Relaxed point defects in ScGa7N8 (Cm)

Each is one defect in a periodic cell, named by the atoms that it adds and removes. Nearby atoms may have rearranged, and its site needn't be the most stable one. Unless it was free, the lattice is the bulk crystal's, which may come from another functional.

Cr in place of one Sc atom (CrGa28N32Sc3, charge +3), loosely relaxed in r2SCAN:
64
Lattice="-5.2125 6.4452 5.5856 5.2125 6.4452 -5.5856 -5.2211 6.4452 -5.5887" pbc="T T T"
Ga 0.035 11.313 -8.349
N -0.665 9.714 -7.57
Ga -2.607 9.687 -7.482
Ga -2.607 16.094 -7.481
Ga -2.576 12.89 -7.437
N -0.603 12.89 -7.422
Cr -5.197 6.446 -5.586
Ga -0.021 6.445 -5.585
N 1.955 6.445 -5.58
N 2.078 9.644 -5.579
Ga -5.16 9.681 -5.618
N -3.196 9.673 -5.588
Sc -0.018 9.687 -5.597
N -3.169 12.89 -5.589
Ga -5.16 16.1 -5.618
N -3.196 16.107 -5.588
N -5.767 7.891 -4.742
Ga 2.578 8.033 -4.655
N -5.766 17.891 -4.744
N -0.687 7.989 -4.636
Ga -2.608 8.101 -4.606
N -5.845 11.152 -4.606
Ga -2.586 11.311 -4.622
Ga -2.586 14.468 -4.622
N -5.845 14.628 -4.606
N -0.634 11.365 -4.546
N -3.241 4.827 -2.784
Ga 0.013 4.862 -2.813
N 1.991 4.853 -2.806
Ga -5.177 8.022 -2.762
Ga 0.013 8.028 -2.813
N 1.991 8.037 -2.806
N -3.24 8.063 -2.783
Ga -5.194 11.248 -2.789
Ga 0.047 11.246 -2.767
N -3.218 11.279 -2.767
Ga -5.195 14.532 -2.789
N -3.218 14.501 -2.767
N -5.877 9.621 -1.984
Ga -2.559 3.218 -1.854
N -0.594 3.229 -1.858
Ga -2.595 6.445 -1.869
N -0.656 6.445 -1.943
Ga -2.559 9.672 -1.854
N -0.594 9.66 -1.858
Ga -7.792 12.89 -1.936
N -5.846 12.89 -1.866
Ga -2.666 12.89 -1.837
N -0.568 12.89 -1.661
N -3.177 6.445 0.016
Sc -0.024 6.445 0.011
Sc -5.231 9.648 -0.011
N -3.135 9.691 0.006
N -8.642 12.89 -0.007
Ga -5.169 6.445 0.051
Ga -2.571 4.807 0.948
Ga -2.571 8.082 0.947
N -5.899 11.346 0.949
Ga -2.635 11.302 0.93
N -5.846 7.97 1.039
Ga -7.82 11.235 0.979
N -3.229 4.838 2.809
Ga -5.166 8.089 2.819
N -3.229 8.052 2.809

Cr in place of one Sc atom (CrGa28N32Sc3, charge -1, atomic moments summing to 3.3 μB), loosely relaxed in r2SCAN:
64
Lattice="-5.2125 6.4452 5.5856 5.2125 6.4452 -5.5856 -5.2211 6.4452 -5.5887" pbc="T T T"
Ga 0.005 11.287 -8.403
Ga -2.623 9.667 -7.468
N -0.677 9.676 -7.532
Ga -2.623 16.113 -7.469
Ga -2.566 12.89 -7.445
N -0.599 12.89 -7.427
Ga -0.007 6.443 -5.577
N 1.962 6.445 -5.578
Ga -5.207 9.621 -5.566
N -3.213 9.664 -5.578
Sc -0.008 9.672 -5.594
N 2.064 9.663 -5.592
N -3.159 12.889 -5.586
N -3.21 16.112 -5.578
Ga -5.204 16.16 -5.567
Cr -5.139 6.446 -5.538
Ga -2.598 8.026 -4.644
N -0.645 7.998 -4.607
Ga 2.637 8.044 -4.645
N -5.871 8.062 -4.618
N -5.852 11.195 -4.618
Ga -2.588 11.288 -4.63
N -0.641 11.344 -4.598
Ga -2.586 14.49 -4.63
N -5.851 14.587 -4.618
N -5.862 17.718 -4.614
N -3.24 4.82 -2.785
Ga 0.012 4.846 -2.791
N 1.974 4.849 -2.783
Ga -5.21 8.048 -2.82
Ga 0.01 8.045 -2.791
N 1.972 8.041 -2.782
N -3.242 8.069 -2.785
Ga -5.198 11.257 -2.797
N -3.235 11.27 -2.779
Ga 0.011 11.321 -2.762
Ga -5.198 14.524 -2.797
N -3.236 14.512 -2.78
Ga -2.558 3.222 -1.862
N -0.592 3.221 -1.857
Ga -2.623 6.445 -1.884
N -0.677 6.445 -1.938
N -5.889 9.659 -1.948
Ga -2.559 9.669 -1.862
N -0.592 9.672 -1.857
Ga -7.779 12.888 -1.868
N -5.806 12.89 -1.882
N -0.653 12.895 -1.897
Ga -2.583 12.892 -1.85
Ga -5.195 6.445 0.029
N -3.199 6.445 0.01
Sc -0.009 6.445 -0.002
Sc -5.216 9.663 -0.01
N -3.144 9.674 -0.005
N -8.315 12.884 -0.031
Ga -2.578 4.81 0.949
Ga -7.807 11.302 0.943
Ga -2.569 11.293 0.941
N -5.851 7.993 0.985
Ga -2.577 8.079 0.95
N -5.855 11.334 0.98
N -3.234 4.843 2.792
Ga -5.201 8.019 2.822
N -3.233 8.046 2.794

Cr in place of one Sc atom (CrGa28N32Sc3, charge -2, atomic moments summing to 3.9 μB), loosely relaxed in r2SCAN:
64
Lattice="-5.2125 6.4452 5.5856 5.2125 6.4452 -5.5856 -5.2211 6.4452 -5.5887" pbc="T T T"
Ga -0.003 11.285 -8.411
Ga -2.626 9.669 -7.464
N -0.682 9.669 -7.521
Ga -2.625 16.114 -7.467
Ga -2.564 12.89 -7.444
N -0.601 12.89 -7.426
Ga 0.003 6.447 -5.573
N 1.976 6.445 -5.574
N -3.07 6.452 -5.592
Ga -5.199 9.616 -5.57
N -3.205 9.676 -5.574
Sc 0.001 9.675 -5.591
N 2.066 9.665 -5.591
N -3.149 12.891 -5.582
N -3.202 16.107 -5.575
Ga -5.199 16.167 -5.571
Ga -2.595 8.038 -4.641
N -0.636 8.001 -4.607
N -5.858 8.107 -4.614
Ga 2.662 8.051 -4.643
N -5.85 11.212 -4.623
Ga -2.579 11.292 -4.625
N -0.633 11.341 -4.595
Ga -2.58 14.489 -4.625
N -5.851 14.568 -4.623
N -5.876 17.656 -4.599
N -3.246 4.819 -2.785
Ga 0.009 4.846 -2.792
N 1.968 4.85 -2.779
Ga -5.214 8.048 -2.83
Ga 0.011 8.044 -2.793
N 1.972 8.041 -2.781
N -3.246 8.072 -2.784
Ga -5.209 11.259 -2.8
N -3.248 11.264 -2.781
Ga -5.21 14.523 -2.8
N -3.249 14.518 -2.781
Ga 0.007 11.319 -2.737
Ga -2.564 3.224 -1.862
N -0.6 3.231 -1.857
Ga -2.631 6.445 -1.887
N -0.685 6.445 -1.945
N -5.895 9.664 -1.944
Ga -2.564 9.666 -1.861
N -0.601 9.659 -1.858
Ga -7.789 12.892 -1.853
N -5.81 12.891 -1.872
Ga -2.603 12.891 -1.859
N -0.694 12.895 -1.94
Ga -5.194 6.445 0.032
N -3.202 6.445 0.009
Sc 0.003 6.445 -0.011
Sc -5.219 9.662 -0.01
N -3.155 9.668 -0.007
Cr -10.302 12.863 -0.021
Ga -2.575 4.813 0.95
Ga -2.576 8.078 0.949
Ga -7.81 11.305 0.942
Ga -2.563 11.281 0.945
N -5.847 7.995 0.987
N -5.849 11.337 0.978
N -3.235 4.846 2.794
Ga -5.206 8.02 2.842
N -3.236 8.047 2.794

Cr in place of one Sc atom (CrGa28N32Sc3, atomic moments summing to 2.6 μB), relaxed in r2SCAN:
64
Lattice="-5.2125 6.4452 5.5856 5.2125 6.4452 -5.5856 -5.2211 6.4452 -5.5887" pbc="T T T"
Ga 0.006 11.292 -8.405
N -0.674 9.692 -7.551
Ga -2.621 9.674 -7.473
Ga -2.621 16.106 -7.473
Ga -2.568 12.89 -7.445
N -0.597 12.89 -7.428
Cr -5.142 6.444 -5.588
Ga -0.006 6.445 -5.576
N 1.957 6.445 -5.577
Ga -5.194 9.631 -5.578
N -3.203 9.67 -5.58
Sc -0.014 9.686 -5.595
N 2.062 9.659 -5.587
N -3.164 12.89 -5.589
Ga -5.194 16.149 -5.578
N -3.203 16.11 -5.58
N -5.846 8.005 -4.673
Ga 2.631 8.038 -4.652
N -5.847 17.775 -4.673
Ga -2.586 8.047 -4.638
N -0.644 8.003 -4.616
N -5.852 11.181 -4.614
Ga -2.589 11.297 -4.627
N -0.638 11.357 -4.569
Ga -2.589 14.483 -4.626
N -5.852 14.599 -4.614
N -3.243 4.822 -2.788
Ga 0.015 4.848 -2.799
N 1.981 4.85 -2.792
Ga -5.206 8.043 -2.819
Ga 0.016 8.042 -2.799
N 1.981 8.04 -2.793
N -3.243 8.068 -2.788
Ga -5.199 11.255 -2.795
N -3.234 11.272 -2.775
Ga -5.199 14.525 -2.795
N -3.234 14.508 -2.775
Ga 0.013 11.305 -2.748
N -5.886 9.643 -1.966
Ga -2.562 3.223 -1.859
N -0.593 3.226 -1.856
Ga -2.616 6.445 -1.882
N -0.67 6.445 -1.944
Ga -2.562 9.667 -1.859
N -0.593 9.663 -1.856
Ga -7.779 12.89 -1.867
N -5.815 12.89 -1.876
Ga -2.614 12.89 -1.84
N -0.653 12.89 -1.797
Ga -5.186 6.445 0.036
N -3.192 6.445 0.012
Sc -0.018 6.445 0
Sc -5.227 9.649 -0.01
N -3.151 9.676 -0.001
N -8.356 12.891 -0.012
Ga -7.799 11.289 0.948
Ga -2.583 11.296 0.933
Ga -2.58 4.809 0.955
N -5.851 7.978 1.016
Ga -2.58 8.08 0.955
N -5.857 11.332 0.969
N -3.237 4.844 2.805
Ga -5.2 8.03 2.838
N -3.237 8.045 2.805

Cr in place of one Sc atom (CrGa28N32Sc3, charge +2, atomic moments summing to 0.9 μB), relaxed in r2SCAN:
64
Lattice="-5.2125 6.4452 5.5856 5.2125 6.4452 -5.5856 -5.2211 6.4452 -5.5887" pbc="T T T"
Ga 0.026 11.307 -8.371
N -0.666 9.71 -7.566
Ga -2.611 9.682 -7.479
Ga -2.61 16.099 -7.479
Ga -2.573 12.89 -7.438
N -0.601 12.89 -7.427
Cr -5.201 6.445 -5.586
N -3.372 6.445 -5.588
Ga -0.009 6.445 -5.584
N 1.965 6.445 -5.573
N 2.077 9.644 -5.578
Ga -5.167 9.667 -5.609
N -3.194 9.673 -5.586
Sc -0.017 9.687 -5.596
N -3.166 12.89 -5.588
Ga -5.166 16.113 -5.608
N -3.193 16.107 -5.586
N -5.767 7.942 -4.733
N -5.772 17.838 -4.737
N -0.678 7.989 -4.636
Ga 2.607 8.035 -4.65
Ga -2.608 8.078 -4.616
N -5.846 11.165 -4.609
Ga -2.587 11.307 -4.622
N -0.633 11.363 -4.55
Ga -2.587 14.474 -4.622
N -5.847 14.616 -4.61
N -3.242 4.824 -2.784
Ga 0.013 4.857 -2.814
N 1.989 4.852 -2.803
Ga -5.186 8.028 -2.784
Ga 0.013 8.033 -2.813
N 1.99 8.038 -2.803
N -3.241 8.066 -2.784
Ga -5.2 11.254 -2.791
N -3.226 11.28 -2.768
Ga 0.04 11.269 -2.757
Ga -5.201 14.527 -2.791
N -3.227 14.501 -2.768
N -5.878 9.626 -1.98
Ga -2.561 3.218 -1.856
N -0.594 3.229 -1.862
Ga -2.602 6.445 -1.873
N -0.66 6.445 -1.947
Ga -2.561 9.672 -1.855
N -0.594 9.661 -1.862
Ga -7.804 12.891 -1.895
N -5.845 12.891 -1.863
Ga -2.644 12.891 -1.837
N -0.612 12.887 -1.701
Ga -5.175 6.444 0.044
N -3.183 6.445 0.014
Sc -0.021 6.445 0.005
Sc -5.23 9.648 -0.01
N -3.136 9.69 0.007
N -5.891 11.346 0.95
Ga -2.606 11.3 0.936
Ga -2.572 4.809 0.954
N -5.846 7.97 1.036
Ga -2.573 8.08 0.953
Ga -7.822 11.259 0.969
N -3.23 4.84 2.809
N -3.231 8.05 2.809
Ga -5.174 8.066 2.829

Cr in place of one Sc atom (CrGa56N64Sc7, charge +1, atomic moments summing to 1.8 μB), relaxed in r2SCAN:
128
Lattice="-10.4336 -6.4452 -0.0031 10.4336 -6.4452 0.0031 0.0086 -6.4452 11.1743" pbc="T T T"
Sc -5.216 -9.661 0.003
N -3.13 -9.685 0.002
N 2.002 -9.671 0.007
Cr -10.428 -6.445 0.002
Ga -5.196 -6.445 0.021
N -3.205 -6.445 0.014
Sc -0.017 -6.444 0.011
Ga 5.202 -6.445 0.02
N 7.186 -6.445 0.011
Sc -5.219 -3.228 0.003
N -3.132 -3.205 0.002
N 2.002 -3.217 0.007
N -0.586 -11.361 0.898
Ga -2.591 -11.297 0.934
Ga 7.841 -8.038 0.937
N -0.587 -1.528 0.899
Ga 2.602 -11.284 0.957
N -0.635 -8.161 0.977
Ga -2.579 -8.078 0.953
Ga -7.831 -8.048 0.953
N -5.893 -7.978 0.972
Ga 2.625 -8.042 0.953
N 4.567 -7.998 0.982
N -5.893 -4.912 0.972
N 4.569 -4.891 0.981
Ga -2.582 -4.812 0.953
Ga 2.627 -4.846 0.953
N -0.637 -4.728 0.978
N -3.225 -11.296 2.786
Ga 0.025 -11.293 2.793
N 1.974 -11.27 2.803
N -8.46 -8.066 2.799
Ga 0.018 -8.08 2.796
N 1.977 -8.068 2.803
Ga -10.41 -8.043 2.79
Ga -5.217 -8.038 2.792
N -3.249 -8.047 2.795
Ga 5.231 -8.041 2.794
N 7.207 -8.042 2.788
Ga -5.218 -4.853 2.792
Ga 5.233 -4.851 2.794
N -3.25 -4.845 2.795
Ga 0.017 -4.811 2.795
N 1.977 -4.824 2.803
N -0.674 -9.694 3.617
N -5.894 -6.446 3.65
N 4.55 -6.445 3.648
N -0.675 -3.197 3.617
Ga -2.56 -12.892 3.725
N -0.595 -12.89 3.731
Ga 2.601 -12.891 3.716
Ga -7.776 -9.673 3.723
N -5.808 -9.67 3.727
Ga -2.623 -9.67 3.7
Ga 2.658 -9.665 3.726
N 4.625 -9.667 3.731
Ga 7.81 -9.668 3.703
Ga -2.565 -6.447 3.718
N -0.594 -6.446 3.73
Ga 2.604 -6.445 3.709
N -3.141 -12.89 5.581
Ga 0.027 -12.891 5.614
N 2.015 -12.891 5.598
N -8.373 -9.667 5.578
Ga -5.189 -9.668 5.607
N -3.192 -9.664 5.593
Sc -0.013 -9.658 5.581
N 2.061 -9.668 5.582
Ga 5.244 -9.669 5.611
N 7.241 -9.673 5.596
Sc -5.213 -6.445 5.585
N -3.139 -6.445 5.58
Ga 0.027 -6.446 5.618
N 2.014 -6.445 5.596
Sc 5.217 -6.445 5.588
Sc -0.013 -3.231 5.581
Ga -2.581 -14.489 6.539
Ga 2.641 -14.517 6.539
Ga -7.797 -11.264 6.533
Ga -2.577 -11.292 6.539
Ga 2.639 -11.264 6.539
Ga 7.859 -11.298 6.545
Ga 2.639 -8.071 6.536
Ga -2.577 -8.037 6.543
N -0.634 -14.442 6.57
N -0.631 -11.339 6.57
N -5.855 -11.212 6.572
N 4.585 -11.213 6.575
N -5.847 -8.124 6.571
N 4.581 -8.124 6.574
N -0.63 -7.976 6.614
N -0.629 -4.914 6.613
Ga 0.034 -17.728 8.419
N -3.241 -14.512 8.393
Ga 0.022 -14.483 8.385
N 1.983 -14.494 8.389
N -8.449 -11.288 8.392
Ga -5.207 -11.263 8.387
N -3.24 -11.269 8.392
Ga 0.024 -11.297 8.386
N 1.984 -11.287 8.389
Ga 5.239 -11.268 8.389
N 7.215 -11.279 8.4
Ga -5.194 -8.068 8.386
N -3.218 -8.056 8.398
Ga 5.225 -8.072 8.391
Ga 0.034 -8.05 8.419
N 1.985 -8.046 8.394
N -0.667 -12.89 9.244
N -5.878 -9.663 9.242
N 4.555 -9.672 9.247
Ga -2.556 -16.112 9.309
N -0.591 -16.111 9.318
Ga 2.613 -16.107 9.297
Ga -7.797 -12.89 9.303
N -5.834 -12.89 9.332
Ga -2.612 -12.891 9.298
Ga 2.657 -12.891 9.309
N 4.621 -12.89 9.315
Ga 7.812 -12.889 9.333
Ga -2.556 -9.669 9.31
N -0.591 -9.668 9.318
Ga 2.613 -9.673 9.297
N -0.61 -6.444 9.414
Ga 0.038 -16.132 11.171
N -8.525 -12.889 11.17
N 2.064 -12.889 11.169
Ga 0.037 -9.647 11.172

Cr in place of one Sc atom (CrGa28N32Sc3, charge +3), loosely relaxed in HSE06:
64
Lattice="-5.2125 6.4452 5.5856 5.2125 6.4452 -5.5856 -5.2211 6.4452 -5.5887" pbc="T T T"
Ga 0.039 11.311 -8.339
N -0.664 9.713 -7.569
Ga -2.606 9.683 -7.48
Ga -2.606 16.097 -7.48
Ga -2.579 12.89 -7.438
N -0.605 12.89 -7.427
N -3.444 6.445 -5.587
Ga -0.027 6.445 -5.583
N 1.953 6.445 -5.576
N 2.079 9.644 -5.579
Ga -5.156 9.688 -5.626
N -3.196 9.674 -5.587
Sc -0.017 9.687 -5.597
N -3.167 12.89 -5.589
Ga -5.156 16.091 -5.627
N -3.196 16.107 -5.587
N -5.756 7.871 -4.755
N -5.757 17.907 -4.754
Ga 2.568 8.032 -4.655
N -0.684 7.99 -4.633
Ga -2.603 8.112 -4.601
N -5.846 11.151 -4.608
Ga -2.585 11.314 -4.622
Ga -2.586 14.466 -4.622
N -5.846 14.629 -4.608
N -0.632 11.366 -4.547
N -3.24 4.827 -2.785
N 1.995 4.849 -2.805
Ga 0.014 4.865 -2.809
Ga -5.174 8.024 -2.755
Ga 0.014 8.025 -2.809
N 1.995 8.04 -2.806
N -3.24 8.063 -2.785
Ga -5.198 11.249 -2.792
Ga 0.05 11.239 -2.77
N -3.219 11.28 -2.768
Ga -5.198 14.532 -2.792
N -3.219 14.5 -2.768
N -5.876 9.622 -1.983
Ga -2.562 3.216 -1.855
N -0.597 3.228 -1.86
Ga -2.595 6.445 -1.871
N -0.656 6.445 -1.939
Ga -2.562 9.674 -1.855
N -0.597 9.662 -1.86
Ga -7.791 12.89 -1.946
N -5.849 12.89 -1.863
Ga -2.688 12.89 -1.834
N -0.567 12.89 -1.642
N -3.176 6.445 0.014
Sc -0.02 6.445 0.013
Sc -5.23 9.648 -0.012
N -3.134 9.692 0.006
Cr -10.401 12.888 -0.004
Ga -5.169 6.445 0.05
Ga -2.572 4.807 0.947
Ga -2.572 8.083 0.947
Ga -2.645 11.302 0.931
N -5.845 7.969 1.039
Ga -7.816 11.223 0.984
N -5.897 11.345 0.953
N -3.23 4.839 2.809
Ga -5.163 8.096 2.816
N -3.23 8.051 2.809

Cr in place of one Sc atom (CrGa28N32Sc3, charge +2, atomic moments summing to 0.9 μB), relaxed in HSE06:
64
Lattice="-5.2125 6.4452 5.5856 5.2125 6.4452 -5.5856 -5.2211 6.4452 -5.5887" pbc="T T T"
Ga 0.027 11.308 -8.365
N -0.665 9.708 -7.567
Ga -2.61 9.681 -7.477
Ga -2.61 16.1 -7.476
Ga -2.576 12.89 -7.44
N -0.604 12.89 -7.428
Cr -5.201 6.445 -5.587
N -3.388 6.445 -5.588
Ga -0.016 6.445 -5.581
N 1.959 6.445 -5.574
N 2.078 9.644 -5.579
Ga -5.164 9.667 -5.613
N -3.193 9.674 -5.585
Sc -0.016 9.684 -5.596
N -3.161 12.89 -5.587
Ga -5.164 16.113 -5.614
N -3.193 16.107 -5.584
N -5.764 7.93 -4.742
Ga 2.596 8.032 -4.653
N -5.768 17.85 -4.744
N -0.683 7.99 -4.633
Ga -2.614 8.081 -4.612
N -5.844 11.161 -4.61
Ga -2.585 11.307 -4.622
N -0.63 11.363 -4.551
Ga -2.585 14.473 -4.622
N -5.844 14.619 -4.61
N -3.243 4.825 -2.782
N 1.992 4.849 -2.804
Ga 0.013 4.859 -2.811
Ga -5.185 8.028 -2.779
Ga 0.013 8.031 -2.811
N 1.993 8.04 -2.804
N -3.243 8.066 -2.783
Ga -5.199 11.255 -2.791
N -3.223 11.281 -2.768
Ga 0.044 11.264 -2.76
Ga -5.199 14.525 -2.791
N -3.223 14.499 -2.768
N -5.877 9.627 -1.98
Ga -2.562 3.217 -1.857
N -0.594 3.227 -1.863
Ga -2.602 6.445 -1.872
N -0.66 6.445 -1.945
Ga -2.561 9.673 -1.856
N -0.594 9.662 -1.863
Ga -7.806 12.891 -1.899
N -5.849 12.89 -1.86
Ga -2.65 12.89 -1.833
N -0.608 12.888 -1.69
Ga -5.173 6.444 0.044
N -3.179 6.445 0.014
Sc -0.015 6.445 0.005
Sc -5.229 9.65 -0.01
N -3.135 9.691 0.007
Ga -2.616 11.303 0.933
Ga -2.572 4.808 0.952
N -5.843 7.971 1.035
Ga -2.572 8.082 0.952
Ga -7.827 11.256 0.973
N -5.896 11.346 0.953
N -3.227 4.84 2.809
Ga -5.169 8.071 2.826
N -3.227 8.05 2.808

Cr in place of one Sc atom (CrGa28N32Sc3, charge +1, atomic moments summing to 1.9 μB), relaxed in HSE06:
64
Lattice="-5.2125 6.4452 5.5856 5.2125 6.4452 -5.5856 -5.2211 6.4452 -5.5887" pbc="T T T"
Ga 0.024 11.3 -8.383
N -0.668 9.702 -7.556
Ga -2.616 9.679 -7.475
Ga -2.616 16.101 -7.475
Ga -2.571 12.89 -7.445
N -0.6 12.89 -7.428
Ga 0.001 6.445 -5.577
N 1.974 6.445 -5.578
Ga -5.176 9.652 -5.597
N -3.197 9.674 -5.583
Sc -0.014 9.68 -5.593
N 2.072 9.651 -5.582
N -3.161 12.89 -5.589
Ga -5.176 16.128 -5.596
N -3.196 16.106 -5.584
N -5.798 7.971 -4.696
Ga 2.624 8.04 -4.654
N -5.798 17.809 -4.697
N -0.675 7.989 -4.628
Ga -2.617 8.055 -4.631
N -5.845 11.171 -4.61
Ga -2.585 11.301 -4.625
N -0.632 11.358 -4.562
Ga -2.585 14.479 -4.625
N -5.845 14.609 -4.609
N -3.238 4.825 -2.784
N 1.988 4.85 -2.804
Ga 0.011 4.855 -2.809
Ga -5.189 8.034 -2.796
Ga 0.011 8.035 -2.809
N 1.988 8.04 -2.804
N -3.238 8.065 -2.783
Ga -5.201 11.257 -2.788
N -3.226 11.279 -2.771
Ga 0.032 11.28 -2.756
Ga -5.202 14.524 -2.788
N -3.227 14.502 -2.771
N -5.88 9.634 -1.97
Ga -2.56 3.224 -1.859
N -0.593 3.23 -1.86
Ga -2.606 6.445 -1.874
N -0.66 6.445 -1.942
Ga -2.56 9.666 -1.859
N -0.593 9.66 -1.86
Ga -7.807 12.89 -1.876
N -5.841 12.89 -1.858
Ga -2.624 12.891 -1.843
N -0.611 12.889 -1.762
Ga -5.18 6.444 0.038
N -3.184 6.445 0.016
Sc -0.013 6.445 0.003
Sc -5.227 9.655 -0.007
N -3.141 9.684 0.004
Cr -10.424 12.89 -0.005
N -8.532 12.89 -0.004
Ga -2.589 11.295 0.932
Ga -2.574 4.809 0.955
N -5.845 7.976 1.023
Ga -2.575 8.081 0.955
Ga -7.83 11.281 0.954
N -5.887 11.347 0.957
N -3.229 4.84 2.806
N -3.23 8.05 2.807
Ga -5.182 8.055 2.83

Cr in place of one Sc atom (CrGa28N32Sc3, atomic moments summing to 2.6 μB), relaxed in HSE06:
64
Lattice="-5.2125 6.4452 5.5856 5.2125 6.4452 -5.5856 -5.2211 6.4452 -5.5887" pbc="T T T"
Ga 0.007 11.29 -8.404
Ga -2.623 9.673 -7.471
N -0.674 9.69 -7.549
Ga -2.623 16.107 -7.471
Ga -2.569 12.89 -7.445
N -0.599 12.89 -7.433
Ga -0.01 6.445 -5.573
N 1.955 6.445 -5.577
Ga -5.195 9.631 -5.577
N -3.203 9.668 -5.579
Sc -0.01 9.684 -5.595
N 2.065 9.659 -5.587
N -3.16 12.89 -5.586
Ga -5.195 16.149 -5.577
N -3.203 16.112 -5.579
N -5.851 8.011 -4.669
Ga 2.628 8.037 -4.653
N -5.851 17.769 -4.669
Ga -2.586 8.042 -4.642
N -0.642 8.004 -4.611
N -5.851 11.182 -4.612
Ga -2.589 11.295 -4.627
N -0.637 11.358 -4.573
Ga -2.589 14.486 -4.627
N -5.851 14.599 -4.612
N -3.241 4.825 -2.793
Ga 0.017 4.847 -2.794
N 1.983 4.848 -2.792
Ga -5.206 8.045 -2.819
Ga 0.017 8.043 -2.794
N 1.983 8.041 -2.792
N -3.241 8.065 -2.793
Ga -5.198 11.256 -2.793
N -3.231 11.272 -2.776
Ga 0.015 11.304 -2.752
Ga -5.198 14.524 -2.793
N -3.231 14.508 -2.776
N -5.886 9.645 -1.964
Ga -2.564 3.226 -1.861
N -0.596 3.224 -1.855
Ga -2.618 6.445 -1.882
N -0.67 6.445 -1.942
Ga -2.564 9.664 -1.861
N -0.596 9.666 -1.855
Ga -7.777 12.89 -1.867
N -5.813 12.89 -1.874
Ga -2.616 12.89 -1.839
N -0.656 12.89 -1.81
Ga -5.185 6.445 0.03
N -3.19 6.445 0.012
Sc -0.014 6.445 0.001
Sc -5.223 9.65 -0.01
N -3.148 9.676 -0.001
Cr -10.376 12.89 -0.006
N -8.357 12.891 -0.014
Ga -7.799 11.294 0.944
Ga -2.585 11.297 0.933
Ga -2.58 4.81 0.955
N -5.85 7.977 1.013
Ga -2.58 8.08 0.955
N -5.854 11.331 0.975
N -3.233 4.845 2.805
Ga -5.198 8.031 2.834
N -3.234 8.045 2.805

Cr in place of one Sc atom (CrGa28N32Sc3, charge -1, atomic moments summing to 3.3 μB), relaxed in HSE06:
64
Lattice="-5.2125 6.4452 5.5856 5.2125 6.4452 -5.5856 -5.2211 6.4452 -5.5887" pbc="T T T"
Ga 0.004 11.283 -8.399
Ga -2.625 9.668 -7.466
N -0.677 9.671 -7.525
Ga -2.625 16.111 -7.467
Ga -2.567 12.89 -7.445
N -0.601 12.89 -7.428
Ga -0.008 6.444 -5.575
N 1.961 6.444 -5.582
Ga -5.21 9.623 -5.566
N -3.212 9.664 -5.577
Sc -0.006 9.67 -5.59
N 2.064 9.663 -5.592
N -3.155 12.889 -5.584
N -3.209 16.112 -5.578
Ga -5.206 16.158 -5.563
Cr -5.146 6.447 -5.529
Ga -2.598 8.022 -4.648
N -0.643 7.998 -4.602
Ga 2.634 8.041 -4.646
N -5.884 8.086 -4.608
N -5.852 11.199 -4.616
Ga -2.586 11.287 -4.63
N -0.639 11.344 -4.601
Ga -2.585 14.491 -4.63
N -5.85 14.581 -4.615
N -5.869 17.696 -4.599
N -3.238 4.822 -2.786
Ga 0.014 4.845 -2.789
N 1.976 4.849 -2.782
Ga 0.01 8.047 -2.788
N 1.972 8.041 -2.782
Ga -5.213 8.05 -2.821
N -3.242 8.068 -2.789
Ga -5.199 11.258 -2.796
N -3.235 11.268 -2.782
Ga 0.01 11.322 -2.763
Ga -5.199 14.523 -2.795
N -3.237 14.513 -2.782
Ga -2.561 3.222 -1.863
N -0.595 3.222 -1.857
Ga -2.626 6.446 -1.884
N -0.677 6.446 -1.939
N -5.889 9.663 -1.945
Ga -2.56 9.667 -1.865
N -0.594 9.672 -1.856
Ga -7.777 12.889 -1.872
N -5.804 12.89 -1.882
Ga -2.584 12.892 -1.853
N -0.663 12.898 -1.923
Ga -5.193 6.445 0.026
N -3.196 6.446 0.01
Sc -0.005 6.445 -0.004
Sc -5.214 9.664 -0.01
N -3.143 9.675 -0.006
N -8.287 12.88 -0.036
Ga -2.58 4.811 0.95
Ga -2.578 8.08 0.95
Ga -7.804 11.303 0.941
Ga -2.568 11.295 0.941
N -5.85 7.993 0.98
N -5.85 11.333 0.984
N -3.232 4.84 2.793
Ga -5.201 8.02 2.818
N -3.231 8.05 2.793

Cr in place of one Sc atom (CrGa28N32Sc3, charge -2, atomic moments summing to 3.8 μB), loosely relaxed in HSE06:
64
Lattice="-5.2125 6.4452 5.5856 5.2125 6.4452 -5.5856 -5.2211 6.4452 -5.5887" pbc="T T T"
Ga -0.006 11.284 -8.42
Ga -2.626 9.668 -7.464
N -0.681 9.668 -7.518
Ga -2.626 16.113 -7.465
Ga -2.562 12.891 -7.443
N -0.6 12.891 -7.429
Ga -0.017 6.446 -5.567
N 1.959 6.445 -5.575
N -2.99 6.451 -5.584
Ga -5.204 9.605 -5.566
N -3.205 9.676 -5.574
Sc 0.001 9.675 -5.59
N 2.064 9.665 -5.594
N -3.146 12.891 -5.58
N -3.204 16.106 -5.574
Ga -5.204 16.177 -5.567
Ga -2.589 8.039 -4.639
N -0.625 8.011 -4.595
Ga 2.66 8.044 -4.647
N -5.878 8.125 -4.601
N -5.851 11.215 -4.626
Ga -2.578 11.291 -4.623
N -0.632 11.338 -4.6
Ga -2.579 14.491 -4.623
N -5.852 14.565 -4.625
N -5.891 17.643 -4.591
N -3.246 4.821 -2.782
Ga 0.011 4.844 -2.785
N 1.969 4.851 -2.774
Ga -5.216 8.05 -2.838
Ga 0.013 8.046 -2.785
N 1.973 8.039 -2.776
N -3.245 8.07 -2.783
Ga -5.214 11.255 -2.803
N -3.255 11.259 -2.784
Ga -5.215 14.526 -2.802
N -3.256 14.523 -2.784
Ga 0.004 11.326 -2.734
N -0.732 12.893 -1.981
Ga -2.566 3.224 -1.863
N -0.602 3.228 -1.857
Ga -2.632 6.445 -1.885
N -0.684 6.445 -1.939
N -5.894 9.666 -1.937
Ga -2.567 9.666 -1.862
N -0.603 9.661 -1.857
Ga -7.791 12.891 -1.851
N -5.805 12.89 -1.88
Ga -2.617 12.891 -1.858
Cr -10.248 12.87 -0.052
Ga -5.2 6.445 0.031
N -3.204 6.445 0.009
Sc 0.004 6.445 -0.008
Sc -5.216 9.662 -0.007
N -3.154 9.669 -0.009
Ga -2.575 4.811 0.949
Ga -2.576 8.08 0.949
Ga -7.805 11.303 0.944
Ga -2.561 11.288 0.941
N -5.845 7.997 0.984
N -5.84 11.327 0.989
N -3.234 4.843 2.792
Ga -5.21 8.011 2.848
N -3.236 8.049 2.792
